Relaxed structures: Ag9In4 with Cu on 14 of 36 Ag sites

The cell and atoms relaxed within their starting symmetry. The learned potential PET-MAD chose the sites of any additives.

The crystal (Ag22Cu14In16), relaxed in r2SCAN:
{"group": "P-42m", "cell": {"a": 9.598, "c": 9.655}, "sites": [["Ag", "2h", 0.5, 0.5, 0.1431], ["Ag", "4i", 0, 0.3472, 0], ["Ag", "4j", 0.1413, 0.5, 0.5], ["Ag", "4n", 0.1754, 0.1754, 0.538], ["Ag", "8o", 0.1846, 0.4631, 0.8109], ["Cu", "2g", 0, 0, 0.3308], ["Cu", "4n", 0.0925, 0.0925, 0.0943], ["Cu", "4n", 0.1595, 0.1595, 0.8376], ["Cu", "4n", 0.3302, 0.3302, 0.3316], ["In", "4n", 0.2998, 0.2998, 0.0408], ["In", "4n", 0.3817, 0.3817, 0.6141], ["In", "8o", 0.0444, 0.2943, 0.2991]]}
